Relaxed crystal structures

Ti2O (Pnnm), relaxed in r2SCAN:
{"group": "Pnnm", "cell": {"a": 4.721, "b": 5.263, "c": 2.908}, "sites": [["Ti", "4g", 0.2377, 0.3396, 0], ["O", "2a", 0, 0, 0]]}

Ti2O (P-31m), relaxed in r2SCAN:
{"group": "P-31m", "cell": {"a": 5.129, "c": 4.767}, "sites": [["Ti", "6k", 0.3351, 0, 0.2423], ["O", "1a", 0, 0, 0], ["O", "2d", "1/3", "2/3", 0.5]]}

Ti3O2 (Amm2), relaxed in r2SCAN:
{"group": "Amm2", "cell": {"a": 2.896, "b": 8.34, "c": 4.876}, "sites": [["Ti", "2a", 0, 0, 0], ["Ti", "4e", 0.5, 0.3361, 0.0141], ["O", "4d", 0, 0.2098, 0.8082]]}

Ti2O (I41/amd), relaxed in r2SCAN:
{"group": "I4_1/amd", "origin": 1, "cell": {"a": 4.154, "c": 8.52}, "sites": [["O", "4a", 0, 0, 0], ["Ti", "8e", 0, 0, 0.2436]]}

Ti2O (P-3m1), relaxed in r2SCAN:
{"group": "P-3m1", "cell": {"a": 5.936, "c": 4.757}, "sites": [["Ti", "6i", 0.1648, 0.8352, 0.2451], ["Ti", "2d", "1/3", "2/3", 0.7706], ["O", "1a", 0, 0, 0], ["O", "3f", 0.5, 0, 0.5]]}

Ti12O7 (P312), relaxed in r2SCAN:
{"group": "P312", "cell": {"a": 5.107, "c": 9.719}, "sites": [["Ti", "6l", 0.3335, -0.0026, 0.1274], ["Ti", "6l", 0.6649, 0.0001, 0.3814], ["O", "1a", 0, 0, 0], ["O", "1b", 0, 0, 0.5], ["O", "1c", "1/3", "2/3", 0], ["O", "2h", "1/3", "2/3", 0.2597], ["O", "2i", "2/3", "1/3", 0.2529]]}

Ti12O7 (R-3), relaxed in r2SCAN:
{"group": "R-3", "cell": {"a": 5.11, "c": 29.123}, "sites": [["Ti", "18f", 0.3351, 0.0003, 0.0397], ["Ti", "18f", 0.6666, 0.0029, 0.1243], ["O", "3a", 0, 0, 0], ["O", "6c", 0, 0, 0.1645], ["O", "6c", 0, 0, 0.2529], ["O", "6c", 0, 0, 0.4158]]}

Ti2O (P321), relaxed in r2SCAN:
{"group": "P321", "cell": {"a": 5.117, "c": 9.623}, "sites": [["Ti", "3e", 0.3302, 0, 0], ["Ti", "6g", 0.6674, -0.0001, 0.2549], ["Ti", "3f", 0.3395, 0, 0.5], ["O", "2c", 0, 0, 0.133], ["O", "2d", "1/3", "2/3", 0.1263], ["O", "2d", "1/3", "2/3", 0.6243]]}

Ti2O (R3), relaxed in r2SCAN:
{"group": "R3", "cell": {"a": 5.141, "c": 28.644}, "sites": [["Ti", "9b", 0.3335, 0.0014, 0.0428], ["Ti", "9b", 0.6671, 0, 0.1236], ["Ti", "9b", 0.3345, 0.0117, 0.2101], ["Ti", "9b", 0.6648, -0.0002, 0.291], ["O", "3a", 0, 0, -0.0001], ["O", "3a", 0, 0, 0.1648], ["O", "3a", 0, 0, 0.2532], ["O", "3a", 0, 0, 0.4163], ["O", "3a", 0, 0, 0.6667], ["O", "3a", 0, 0, 0.8332]]}
